Relaxed crystal structures

CsCuF6 (R-3), relaxed in r2SCAN:
{"group": "R-3", "cell": {"a": 7.621, "c": 7.806}, "sites": [["Cu", "3a", 0, 0, 0], ["Cs", "3b", 0, 0, 0.5], ["F", "18f", 0.0474, 0.2072, 0.1309]]}

CsAgF4 (C2/m), relaxed in r2SCAN:
{"group": "C2/m", "cell": {"a": 6.315, "b": 5.453, "c": 6.413, "beta": 90.29}, "sites": [["Cs", "2a", 0, 0, 0], ["Ag", "2d", 0, 0.5, 0.5], ["F", "4i", 0.2031, 0, 0.5624], ["F", "4i", 0.4397, 0, 0.2051]]}

NaAgF4 (C2/m), relaxed in r2SCAN:
{"group": "C2/m", "cell": {"a": 7.228, "b": 6.584, "c": 3.699, "beta": 98.04}, "sites": [["Ag", "2a", 0, 0, 0], ["Na", "2d", 0, 0.5, 0.5], ["F", "4g", 0, 0.2923, 0], ["F", "4i", 0.1846, 0, 0.4287]]}

KCuF4 (C2/m), relaxed in r2SCAN:
{"group": "C2/m", "cell": {"a": 6.314, "b": 5.806, "c": 5.568, "beta": 105.5}, "sites": [["K", "2a", 0, 0, 0], ["Cu", "2d", 0, 0.5, 0.5], ["F", "8j", 0.1396, 0.2884, 0.7061]]}
